Relaxed structures from a DFT study of these cases:
- tetrakis(dimethylamido)hafnium adsorbed on a full inhibitor layer of acetylacetone (enol) (bound by Hacac + OH* → C5H7O2* + H2O; 2.8 per nm²) on wurtzite CoO(0001) with 5.7 bridging OH per nm² (a model of cobalt's native oxide)
- the reaction O-H* + Hf(NMe2)4 → O-Hf(NMe2)3* + HNMe2 (Hf(NMe2)4 = tetrakis(dimethylamido)hafnium) at a full inhibitor layer of acetylacetone (enol) (bound by Hacac + OH* → C5H7O2* + H2O; 2.8 per nm²) on wurtzite CoO(0001) with 5.7 bridging OH per nm² (a model of cobalt's native oxide)
- the reaction [C5H7O2]* + Hf(NMe2)4 → NMe2* + [C5H7O2]Hf(NMe2)3* (Hf(NMe2)4 = tetrakis(dimethylamido)hafnium) at a full inhibitor layer of acetylacetone (enol) (bound by Hacac + OH* → C5H7O2* + H2O; 2.8 per nm²) on wurtzite CoO(0001) with 5.7 bridging OH per nm² (a model of cobalt's native oxide)
- tetrakis(dimethylamido)hafnium adsorbed on a full inhibitor layer of acetylacetone (enol) (bound by Hacac + OH* → C5H7O2* + H2O; 2.8 per nm²), less one molecule per cell, on wurtzite CoO(0001) with 5.7 bridging OH per nm² (a model of cobalt's native oxide)
- the reaction O-H* + Hf(NMe2)4 → O-Hf(NMe2)3* + HNMe2 (Hf(NMe2)4 = tetrakis(dimethylamido)hafnium) at a full inhibitor layer of acetylacetone (enol) (bound by Hacac + OH* → C5H7O2* + H2O; 2.8 per nm²), less one molecule per cell, on wurtzite CoO(0001) with 5.7 bridging OH per nm² (a model of cobalt's native oxide)
- the reaction [C5H7O2]* + Hf(NMe2)4 → NMe2* + [C5H7O2]Hf(NMe2)3* (Hf(NMe2)4 = tetrakis(dimethylamido)hafnium) at a full inhibitor layer of acetylacetone (enol) (bound by Hacac + OH* → C5H7O2* + H2O; 2.8 per nm²), less one molecule per cell, on wurtzite CoO(0001) with 5.7 bridging OH per nm² (a model of cobalt's native oxide)

They can include metastable forms and reference structures, such as a clean host or a free molecule. Learned potentials proposed many of the starting structures, and made any amorphous part.

A slab (C28Co48H64HfN4O60), relaxed in r2SCAN+rVV10 with the first 40 atoms held:
205
Lattice="12.7368 0 0 -6.3684 11.0304 0 0 0 30" pbc="T T F"
H 1.754 0.906 6
H 8.122 0.905 6.001
H 0.161 3.662 6
H 6.529 3.664 6.001
H -1.429 6.42 6.001
H 4.937 6.42 6
H -3.023 9.176 6.001
H 3.343 9.177 6.001
O 1.616 0.841 6.953
O 7.983 0.842 6.953
O 4.662 0.851 7.036
O 11.029 0.853 7.035
O 0.023 3.599 6.952
O 3.07 3.609 7.035
O 6.391 3.6 6.953
O 9.437 3.61 7.036
O -1.568 6.356 6.953
O 1.477 6.366 7.035
O 4.799 6.357 6.953
O 7.845 6.368 7.035
O -3.161 9.113 6.953
O -0.115 9.124 7.035
O 3.206 9.114 6.953
O 6.253 9.125 7.036
Co -0.131 1.685 7.573
Co 6.237 1.686 7.574
Co -1.722 4.443 7.574
Co 4.645 4.444 7.575
Co -3.314 7.199 7.574
Co 3.053 7.201 7.575
Co -4.906 9.958 7.574
Co 1.461 9.959 7.574
Co 3.227 1.888 7.74
Co 9.595 1.89 7.74
Co 1.635 4.645 7.739
Co 8.002 4.647 7.74
Co 0.044 7.403 7.741
Co 6.411 7.405 7.74
Co -1.549 10.16 7.74
Co 4.818 10.162 7.739
O 6.347 1.807 9.53
O -0.059 1.85 9.522
O 4.723 4.554 9.504
O 3.109 7.307 9.522
O -4.744 10.121 9.535
O 1.583 10.142 9.496
O -1.712 4.643 9.551
O -3.251 7.363 9.566
O 3.19 1.805 9.669
O 9.562 1.867 9.702
O 1.569 4.567 9.676
O 7.915 4.651 9.708
O -0.049 7.249 9.683
O 6.393 7.357 9.692
O -1.618 10.114 9.69
O 4.77 10.114 9.671
Co -0.104 3.7 10.141
Co 4.733 6.402 10.1
Co 0.017 9.149 10.141
Co 3.138 9.159 10.132
Co 1.536 0.944 10.185
Co 7.938 0.918 10.235
Co 6.306 3.648 10.176
Co 3.169 3.648 10.313
Co -1.71 6.455 10.336
Co -3.206 9.162 10.309
Co 6.397 9.232 10.268
Co 4.779 0.937 10.371
Co 11.145 0.924 10.357
Co 9.488 3.705 10.368
Co 1.567 6.392 10.384
Co 7.966 6.478 10.46
O 4.836 6.26 12.004
O 3.152 9.053 12.04
O 1.5 1.002 12.121
O 6.303 3.54 12.105
O -0.179 3.762 12.068
O 0.068 9.042 12.059
O 8.006 0.829 12.16
O 3.13 3.543 12.234
O 6.425 9.289 12.226
O 11.146 0.819 12.31
O 4.74 0.939 12.333
O 1.617 6.319 12.349
O -1.747 6.52 12.319
O -3.063 9.121 12.294
O 9.361 3.697 12.37
O 7.976 6.54 12.482
Co -1.733 4.656 12.64
Co -4.658 10.172 12.588
Co 3.298 7.245 12.733
Co 6.249 7.392 12.733
Co -1.426 10.072 12.736
Co -0.069 1.933 12.838
Co 1.608 9.973 12.8
Co 6.436 1.763 12.857
Co 4.72 4.46 12.851
Co 7.73 4.636 12.879
Co 0.003 7.285 12.914
Co 4.672 9.987 12.946
Co 9.508 1.768 13.017
Co 1.526 4.428 12.988
Co 3.071 1.781 13.105
Co -3.169 7.467 13.4
O 4.772 8.116 13.957
O 0.014 10.587 14.122
O 0.819 3.035 14.236
O 3.324 5.215 14.2
O -3.852 10.965 14.243
O 6.141 4.993 14.254
O 7.794 2.3 14.362
O 2.856 10.241 14.399
O 10.579 1.841 14.676
H -2.003 5.523 14.673
O -0.113 7.428 14.796
H 6.408 10.11 14.762
H 4.773 7.937 14.901
O 3.584 2.319 15.033
H 1.267 2.622 14.981
H -1.045 7.648 14.983
H -0.941 4.133 15.13
H -5.078 9 15.346
C -4.512 11.027 15.337
C 3.484 5.566 15.412
C 5.98 5.552 15.398
O -2.983 7.595 15.352
C 0.051 10.419 15.399
C -1.733 4.815 15.466
C -5.546 9.975 15.522
C 7.819 2.255 15.641
H 7.627 6.85 15.592
C 2.514 10.08 15.618
H 5.686 2.426 15.69
H 10.117 4.234 15.709
H -1.884 9.603 15.671
H 1.649 6.574 15.761
H 4.584 0.297 15.876
C 10.265 1.84 15.905
H 7.981 5.188 15.957
C 4.742 5.796 15.995
C 3.035 2.01 16.137
H 1.629 4.863 16.091
C 7.219 5.958 16.087
C 1.223 10.256 16.118
C -1.258 10.401 16.093
C 2.243 5.761 16.202
H -0.564 6.22 16.237
H 4.556 9.73 16.178
C 2.084 0.984 16.292
C 8.977 2.051 16.4
C 6.531 2.442 16.375
H 6.739 9.993 16.506
H -0.522 2.269 16.617
N -1.312 5.624 16.62
C 3.557 9.594 16.584
H 11.776 0.587 16.711
H 3.394 8.524 16.759
C 11.394 1.595 16.862
H 6.542 3.407 16.89
H 4.759 6.159 17.016
H 0.501 7.936 17.006
H 6.412 1.677 17.144
H 3.995 3.657 17.139
H 7.083 6.17 17.144
H 1.584 0.893 17.246
H 1.114 10.147 17.185
H -1.162 10.259 17.166
H 2.432 5.957 17.255
C 3.43 2.761 17.38
H 0.132 4.254 17.394
H 9.171 4.333 17.435
Hf -2.754 7.453 17.353
H 8.843 2.004 17.473
H 3.472 10.093 17.55
C -0.77 4.795 17.701
H 11.105 1.714 17.905
H 4.049 2.109 18.005
H 2.549 3.018 17.972
H -1.512 4.065 18.007
H 6.962 8.242 17.958
C 0.358 7.873 18.085
N -3.84 9.028 18.287
C 8.825 4.662 18.409
N -1.036 7.89 18.44
H -5.742 9.967 18.38
H 7.753 4.397 18.482
H 0.859 6.961 18.456
H -0.543 5.426 18.557
N 9.046 6.066 18.622
H 0.9 8.709 18.557
C 7.48 8.99 18.564
H 2.671 0.029 18.877
H -2.186 10.136 18.97
C -3.264 10.072 19.107
H 9.337 4.045 19.168
H 7.266 8.764 19.622
C 8.543 6.376 19.947
C -1.127 7.866 19.888
H 7.465 6.151 20.033
H -4.055 7.423 20.2
H -2.156 7.899 20.234
H -3.453 9.901 20.183
H -0.661 6.958 20.31
H -0.599 8.726 20.333
H 9.051 5.77 20.714

A slab (C26Co48H57HfN3O60), relaxed in r2SCAN+rVV10 with the first 40 atoms held:
195
Lattice="12.7368 0 0 -6.3684 11.0304 0 0 0 30" pbc="T T F"
H 1.754 0.906 6
H 8.122 0.905 6.001
H 0.161 3.662 6
H 6.529 3.664 6.001
H -1.429 6.42 6.001
H 4.937 6.42 6
H -3.023 9.176 6.001
H 3.343 9.177 6.001
O 1.616 0.841 6.953
O 7.983 0.842 6.953
O 4.662 0.851 7.036
O 11.029 0.853 7.035
O 0.023 3.599 6.952
O 3.07 3.609 7.035
O 6.391 3.6 6.953
O 9.437 3.61 7.036
O -1.568 6.356 6.953
O 1.477 6.366 7.035
O 4.799 6.357 6.953
O 7.845 6.368 7.035
O -3.161 9.113 6.953
O -0.115 9.124 7.035
O 3.206 9.114 6.953
O 6.253 9.125 7.036
Co -0.131 1.685 7.573
Co 6.237 1.686 7.574
Co -1.722 4.443 7.574
Co 4.645 4.444 7.575
Co -3.314 7.199 7.574
Co 3.053 7.201 7.575
Co -4.906 9.958 7.574
Co 1.461 9.959 7.574
Co 3.227 1.888 7.74
Co 9.595 1.89 7.74
Co 1.635 4.645 7.739
Co 8.002 4.647 7.74
Co 0.044 7.403 7.741
Co 6.411 7.405 7.74
Co -1.549 10.16 7.74
Co 4.818 10.162 7.739
O 6.322 1.804 9.525
O -0.061 1.851 9.528
O -1.681 4.621 9.524
O 4.697 4.565 9.508
O 3.151 7.347 9.512
O -4.725 10.108 9.531
O 1.543 10.098 9.515
O -3.252 7.374 9.56
O 3.208 1.814 9.673
O 9.548 1.861 9.696
O 1.576 4.564 9.671
O 7.893 4.67 9.69
O -0.039 7.259 9.69
O 6.373 7.379 9.694
O -1.583 10.103 9.715
O 4.778 10.151 9.683
Co 6.289 3.653 10.138
Co 4.736 6.396 10.131
Co 3.148 9.191 10.135
Co 1.548 0.942 10.155
Co 7.917 0.902 10.182
Co -0.089 3.706 10.193
Co 9.494 3.727 10.316
Co -1.711 6.421 10.279
Co 1.608 6.398 10.326
Co 0.011 9.124 10.267
Co -3.189 9.165 10.32
Co 6.405 9.254 10.266
Co 4.771 0.93 10.405
Co 11.141 0.958 10.381
Co 3.155 3.647 10.358
Co 7.955 6.496 10.436
O 7.968 0.821 12.107
O 1.538 0.944 12.076
O 6.28 3.546 12.067
O -0.129 3.761 12.097
O 4.834 6.279 12.052
O 3.169 9.147 12.056
O -1.81 6.415 12.236
O 0.066 8.926 12.233
O 6.411 9.346 12.231
O 3.107 3.565 12.269
O 9.364 3.81 12.258
O 1.715 6.374 12.275
O -3.033 9.132 12.318
O 4.737 0.928 12.377
O 11.097 0.912 12.37
O 7.934 6.59 12.46
Co -4.642 10.162 12.64
Co -0.048 7.06 12.749
Co 3.327 7.335 12.708
Co 6.226 7.46 12.715
Co 6.424 1.777 12.817
Co -0.021 1.938 12.755
Co 7.725 4.672 12.763
Co 1.618 9.994 12.828
Co -1.404 10.074 12.803
Co 9.435 1.865 12.922
Co 4.707 4.444 12.855
Co -1.677 4.58 12.973
Co 4.696 10.081 12.963
Co 1.527 4.521 13.137
Co 3.024 1.795 13.199
Co -3.119 7.411 13.308
O 4.749 8.21 13.982
O 1.249 2.718 14.079
O -0.139 5.548 14.126
O 0.075 10.565 14.217
O 7.887 2.294 14.312
O 10.688 2.849 14.321
O 6.181 4.862 14.254
O 3.359 5.162 14.32
O -3.855 10.938 14.325
O 2.93 10.553 14.365
H 4.789 7.948 14.907
H 6.317 10.412 14.912
H 1.194 2.602 15.029
H -0.413 5.822 15.007
H 7.841 6.64 14.982
O 3.796 2.222 15.1
C 6.086 5.565 15.316
O -2.89 7.427 15.26
C 1.883 0.038 15.429
H 7.398 9.122 15.423
C 3.604 5.627 15.471
C 0.178 10.462 15.488
C 8.009 2.539 15.559
C 10.49 2.9 15.586
C -5.638 10.151 15.641
C 2.68 10.5 15.618
H 5.887 2.395 15.772
C 7.373 6.099 15.807
H 1.947 6.872 15.82
H -1.691 9.541 15.834
H 4.69 0.245 16.027
C 4.895 5.865 15.974
H -0.436 3.908 16.075
H 8.065 5.295 16.082
H 10.934 0.215 16.248
C 3.201 1.996 16.191
C 9.239 2.781 16.194
H -0.19 7.49 16.236
C -1.102 10.375 16.235
C 1.398 10.446 16.171
H -0.394 2.17 16.293
H 1.696 5.198 16.273
C 2.426 6.01 16.296
C 2.203 1.013 16.373
C 6.765 2.567 16.391
C -1.021 3.057 16.434
H 4.374 9.512 16.444
C 3.858 10.471 16.543
H 7.217 6.777 16.649
H 6.687 10.218 16.642
H 6.664 3.533 16.889
H 4.97 6.351 16.94
H 4.15 3.686 17.13
H 6.821 1.812 17.179
Hf -3.112 7.379 17.195
H 1.693 0.982 17.325
H 9.204 2.903 17.269
H 2.683 6.26 17.324
C -0.049 7.459 17.321
H -0.963 10.248 17.306
H 1.342 10.392 17.25
C 3.589 2.798 17.41
H -1.247 3.166 17.49
H 0.363 6.477 17.597
H 0.719 8.206 17.571
H 3.573 10.615 17.584
H 6.445 7.989 17.913
H 2.707 3.074 17.991
N -1.289 7.697 18.001
H 4.217 2.179 18.059
N -4.336 8.753 18.195
N 9.269 5.623 18.303
H 7.149 5.685 18.393
H -1.433 5.168 18.619
C 7.019 8.62 18.597
H 6.508 9.599 18.62
H -2.683 9.953 18.726
H 7.86 4.122 18.81
C 8.006 5.214 18.876
H -4.251 10.732 18.94
H 10.182 3.856 19.022
C -2.417 4.951 19.036
C -3.717 9.773 19.022
C -1.089 7.838 19.426
H 6.914 8.194 19.608
H -0.576 8.783 19.67
H -0.471 7.021 19.828
H 7.947 5.468 19.948
H -2.04 7.827 19.962
H -2.404 5.237 20.102
H -3.722 9.502 20.092

A slab (C28Co48H64HfN4O60), relaxed in r2SCAN+rVV10 with the first 40 atoms held:
205
Lattice="12.7368 0 0 -6.3684 11.0304 0 0 0 30" pbc="T T F"
H 1.754 0.906 6
H 8.122 0.905 6.001
H 0.161 3.662 6
H 6.529 3.664 6.001
H -1.429 6.42 6.001
H 4.937 6.42 6
H -3.023 9.176 6.001
H 3.343 9.177 6.001
O 1.616 0.841 6.953
O 7.983 0.842 6.953
O 4.662 0.851 7.036
O 11.029 0.853 7.035
O 0.023 3.599 6.952
O 3.07 3.609 7.035
O 6.391 3.6 6.953
O 9.437 3.61 7.036
O -1.568 6.356 6.953
O 1.477 6.366 7.035
O 4.799 6.357 6.953
O 7.845 6.368 7.035
O -3.161 9.113 6.953
O -0.115 9.124 7.035
O 3.206 9.114 6.953
O 6.253 9.125 7.036
Co -0.131 1.685 7.573
Co 6.237 1.686 7.574
Co -1.722 4.443 7.574
Co 4.645 4.444 7.575
Co -3.314 7.199 7.574
Co 3.053 7.201 7.575
Co -4.906 9.958 7.574
Co 1.461 9.959 7.574
Co 3.227 1.888 7.74
Co 9.595 1.89 7.74
Co 1.635 4.645 7.739
Co 8.002 4.647 7.74
Co 0.044 7.403 7.741
Co 6.411 7.405 7.74
Co -1.549 10.16 7.74
Co 4.818 10.162 7.739
O -0.112 1.83 9.534
O 4.763 4.521 9.527
O -1.631 4.606 9.522
O -3.225 7.35 9.514
O 3.187 7.366 9.514
O 1.555 10.139 9.521
O -4.869 10.2 9.508
O 6.351 1.791 9.566
O 3.169 1.819 9.693
O 9.509 1.837 9.717
O 1.633 4.605 9.675
O 7.91 4.587 9.738
O 0.015 7.313 9.67
O 6.346 7.394 9.688
O -1.639 10.086 9.653
O 4.728 10.149 9.686
Co -0.015 3.681 10.13
Co 4.738 6.363 10.147
Co -3.305 9.213 10.097
Co 1.494 0.986 10.242
Co -1.635 6.443 10.191
Co -0.009 9.189 10.235
Co 3.112 9.196 10.206
Co 4.761 0.889 10.33
Co 7.911 0.881 10.333
Co 6.287 3.598 10.303
Co 9.562 3.689 10.317
Co 1.635 6.451 10.335
Co 7.947 6.481 10.303
Co 6.335 9.265 10.311
Co 11.1 0.933 10.425
Co 3.197 3.663 10.38
O 0.1 3.693 12.039
O -3.408 9.219 12.005
O 4.856 6.158 12.055
O -1.635 6.478 12.127
O 3.122 9.143 12.128
O -0.05 9.175 12.144
O 1.444 1.074 12.191
O 4.741 0.736 12.284
O 8.001 0.763 12.314
O 6.334 3.477 12.297
O 3.161 3.608 12.315
O 9.602 3.767 12.322
O 1.692 6.501 12.275
O 7.937 6.517 12.305
O 6.307 9.304 12.272
O 11.004 0.882 12.408
Co 7.866 4.625 12.556
Co -1.402 4.664 12.738
Co 3.375 7.307 12.68
Co 6.228 7.37 12.73
Co -4.848 10.253 12.733
Co -3.171 7.464 12.784
Co -1.72 9.905 12.837
Co 6.336 1.605 12.933
Co 9.452 1.893 12.945
Co -0.149 1.984 12.904
Co 3.138 1.744 12.969
Co 1.609 4.636 12.964
Co -0.008 7.347 12.952
Co 1.556 9.919 13.026
Co 4.762 4.471 13.134
Co 4.616 10.034 13.081
O -0.034 5.491 14.035
O 4.811 8.055 13.972
H 7.876 3.133 14.245
O -2.22 8.49 14.168
O -3.688 10.988 14.219
O 6.215 5.283 14.444
O 3.33 5.176 14.494
O 0.779 8.626 14.489
O 4.211 2.321 14.601
H -2.245 4.803 14.749
H 8.75 5.171 14.687
O 3.21 10.166 14.671
O 6.765 0.984 14.803
N -0.237 2.36 14.809
H -1.584 8.111 14.779
H 1.47 3.606 14.893
H 4.691 7.697 14.861
H 1.821 1.873 14.968
C 8.452 2.579 14.99
H -0.159 5.288 14.98
H 11.001 0.967 15.247
H -0.09 0.299 15.313
C 1.109 2.643 15.27
C 9.556 4.797 15.319
H 7.834 7.001 15.446
C 12.031 1.199 15.522
C 7.714 1.462 15.485
C 6.002 5.899 15.543
H -4.891 9.245 15.46
C -3.478 10.829 15.475
C 3.526 5.531 15.703
C 1.013 8.466 15.741
C 4.309 1.831 15.772
C 9.3 3.397 15.787
C 3.265 9.547 15.786
H -0.691 3.734 15.984
H 5.399 9.555 15.987
H -0.534 7.003 16.1
C 3.719 0.635 16.215
H -3.025 5.477 16.156
H 1.443 5.738 16.179
C 4.765 5.969 16.195
C 7.142 6.625 16.2
C -4.216 9.726 16.167
H 5.831 3.23 16.308
H 1.159 2.707 16.366
C 2.205 8.825 16.353
H -3.519 8.976 16.546
H -0.673 1.35 16.616
C -0.088 7.882 16.572
C 4.516 9.629 16.619
O -0.628 4.445 16.671
C 2.381 5.472 16.656
H -0.864 8.651 16.681
C 5.043 2.653 16.79
H 6.772 7.454 16.802
C 7.945 0.916 16.854
O 9.827 3.006 16.859
H 7.693 5.957 16.864
H 7.278 0.077 17.033
H 8.984 0.63 16.999
H 2.254 4.437 16.989
H -4.788 10.119 17.012
H 4.564 10.595 17.13
H 4.349 3.368 17.241
H 4.773 6.378 17.197
H 3.842 0.393 17.264
H 2.324 8.533 17.389
H 4.534 8.845 17.374
H 2.547 6.091 17.535
H 7.769 1.711 17.582
H 5.452 2.038 17.589
H 0.242 7.589 17.566
H 7.725 3.981 17.74
Hf -1.647 4.083 18.369
H 1.235 2.953 18.56
H 0.907 1.221 18.679
C 7.812 4.123 18.819
H 7.242 5.032 19.083
C 0.713 2.199 19.154
N -0.699 2.488 19.227
N 9.185 4.201 19.231
H 7.282 3.284 19.305
N -0.967 5.798 19.319
H 0.994 5.046 19.409
H 0.902 6.812 19.407
H -2.771 6.85 19.433
H -1.33 7.885 19.361
H 11.461 0.48 19.551
C 0.401 5.893 19.766
C -1.732 6.937 19.76
C 11.336 1.482 19.996
H 10.266 1.699 20.032
H 1.181 2.174 20.151
C 9.246 4.341 20.677
H 0.479 5.91 20.866
H -1.733 7.039 20.859
H 11.707 1.419 21.031
H -2.454 4.376 21.026
H 8.752 5.261 21.029
H 8.751 3.496 21.182

A slab (C23Co48H58HfN4O59), relaxed in r2SCAN+rVV10 with the first 40 atoms held:
193
Lattice="12.7368 0 0 -6.3684 11.0304 0 0 0 30" pbc="T T F"
H 1.754 0.906 6
H 8.122 0.905 6.001
H 0.161 3.662 6
H 6.529 3.664 6.001
H -1.429 6.42 6.001
H 4.937 6.42 6
H -3.023 9.176 6.001
H 3.343 9.177 6.001
O 1.616 0.841 6.953
O 7.983 0.842 6.953
O 4.662 0.851 7.036
O 11.029 0.853 7.035
O 0.023 3.599 6.952
O 3.07 3.609 7.035
O 6.391 3.6 6.953
O 9.437 3.61 7.036
O -1.568 6.356 6.953
O 1.477 6.366 7.035
O 4.799 6.357 6.953
O 7.845 6.368 7.035
O -3.161 9.113 6.953
O -0.115 9.124 7.035
O 3.206 9.114 6.953
O 6.253 9.125 7.036
Co -0.131 1.685 7.573
Co 6.237 1.686 7.574
Co -1.722 4.443 7.574
Co 4.645 4.444 7.575
Co -3.314 7.199 7.574
Co 3.053 7.201 7.575
Co -4.906 9.958 7.574
Co 1.461 9.959 7.574
Co 3.227 1.888 7.74
Co 9.595 1.89 7.74
Co 1.635 4.645 7.739
Co 8.002 4.647 7.74
Co 0.044 7.403 7.741
Co 6.411 7.405 7.74
Co -1.549 10.16 7.74
Co 4.818 10.162 7.739
O -0.106 1.861 9.538
O 6.291 1.887 9.546
O 4.835 4.585 9.508
O -1.624 4.662 9.52
O -3.172 7.329 9.519
O 3.128 7.303 9.537
O -4.819 10.106 9.54
O 1.472 10.106 9.53
O 9.527 1.787 9.65
O 3.073 1.825 9.662
O 1.53 4.598 9.689
O 7.894 4.584 9.679
O 0.021 7.375 9.718
O 6.374 7.363 9.684
O 4.75 10.03 9.678
O -1.613 10.105 9.696
Co 3.066 9.167 10.141
Co 1.448 0.904 10.209
Co 7.87 0.917 10.165
Co -0.109 3.686 10.242
Co 3.212 3.718 10.161
Co 9.541 3.676 10.184
Co 4.75 6.41 10.171
Co -3.24 9.147 10.21
Co 4.712 0.948 10.255
Co 11.104 0.859 10.29
Co 7.992 6.443 10.307
Co -1.608 6.461 10.303
Co 6.33 3.671 10.387
Co 1.578 6.431 10.403
Co -0.044 9.2 10.434
Co 6.372 9.19 10.367
O 7.944 0.967 12.087
O 9.562 3.59 12.086
O 3.353 3.801 12.076
O 4.792 6.358 12.096
O -3.204 9.028 12.133
O 2.938 9.162 12.064
O 11.054 0.699 12.233
O 1.415 0.934 12.175
O 4.608 1.03 12.215
O -0.105 3.692 12.211
O 7.993 6.47 12.229
O -1.483 6.471 12.251
O 6.417 3.695 12.394
O 1.579 6.358 12.412
O -0.136 9.205 12.433
O 6.416 9.233 12.351
Co 6.329 1.812 12.722
Co 2.996 1.996 12.713
Co 1.626 4.431 12.746
Co 3.229 7.35 12.667
Co -0.164 1.823 12.835
Co -1.708 4.632 12.81
Co 6.36 7.327 12.847
Co -4.677 10.143 12.795
Co 9.548 1.777 12.893
Co 4.617 9.93 12.915
Co -1.777 10.192 12.883
Co 1.493 10.187 12.884
Co 8.081 4.603 12.962
Co 4.828 4.683 13.054
Co -3.115 7.284 13.077
Co 0.002 7.361 13.149
O 4.534 8.191 13.981
O 1.881 2.928 14.136
O 9.581 5.322 14.129
O 6.48 0.301 14.183
O -3.302 10.531 14.208
O 11.33 2.244 14.312
O 8.55 2.617 14.42
O 6.283 5.91 14.371
O 2.81 10.552 14.422
H 2.597 3.301 14.679
H 2.994 0.268 14.785
H 0.408 4.926 14.835
H 2.188 6.514 14.821
H -2.857 8.976 14.846
O 4.206 4.168 14.912
O -2.563 8.04 14.934
H 4.348 8.246 14.921
H 9.535 5.518 15.072
N 0.166 7.038 15.199
H -1.205 5.407 15.347
H 1.921 8.206 15.272
H 6.695 8.342 15.349
C 6.578 0.456 15.451
H 4.942 1.818 15.491
C -0.139 5.63 15.486
C 1.598 7.181 15.469
C 11.232 2.173 15.587
C 8.823 2.789 15.645
C 6.066 6.325 15.56
C 2.551 10.65 15.668
H 7.942 7.256 15.935
H 0.119 0.861 15.999
H 6.809 3.426 15.965
C 6.877 7.495 16.02
C 5.399 1.065 16.137
H 0.527 2.547 16.074
C 4.274 4.699 16.069
C 7.689 0.049 16.193
H 4.62 10.492 16.169
H 4.684 0.253 16.311
C -0.257 1.832 16.341
C 10.043 2.436 16.255
C 5.132 5.746 16.423
H -4.126 9.434 16.359
C 7.771 3.464 16.473
H 0.153 5.37 16.519
H 1.848 6.919 16.504
H 8.047 4.518 16.592
C 3.653 10.246 16.607
Hf -1.479 7.708 16.735
H 3.618 9.159 16.75
H 2.303 4.401 16.812
H 6.65 7.792 17.043
H -3.709 11.016 17.033
H 5.655 1.503 17.101
H 3.392 3.053 17.106
C 3.328 4.144 17.097
C -3.685 9.926 17.222
H 7.627 0.16 17.267
H 10.074 2.447 17.334
H 1.525 8.871 17.342
H -0.412 1.802 17.419
H 5.067 6.133 17.431
H 7.696 3.035 17.473
H -1.447 4.531 17.531
N -2.34 9.459 17.497
H 3.556 10.708 17.589
N -2.638 6.275 17.684
H 3.52 4.53 18.096
H -4.351 9.765 18.088
C -2.184 4.991 18.185
H -4.104 7.69 18.249
N -0.013 7.777 18.244
H 9.71 4.297 18.272
C 1.259 8.452 18.304
H 8.125 6 18.409
C -3.761 6.693 18.51
H 4.304 0.195 18.625
H 2.076 7.783 18.632
C -1.882 10.141 18.695
H -0.818 9.986 18.859
H 1.24 9.285 19.031
H -1.745 5.075 19.191
H -3.491 6.704 19.579
C -0.347 7.371 19.599
H -2.422 9.796 19.592
H -1.364 6.994 19.671
H 0.338 6.593 19.972
H -0.266 8.22 20.297
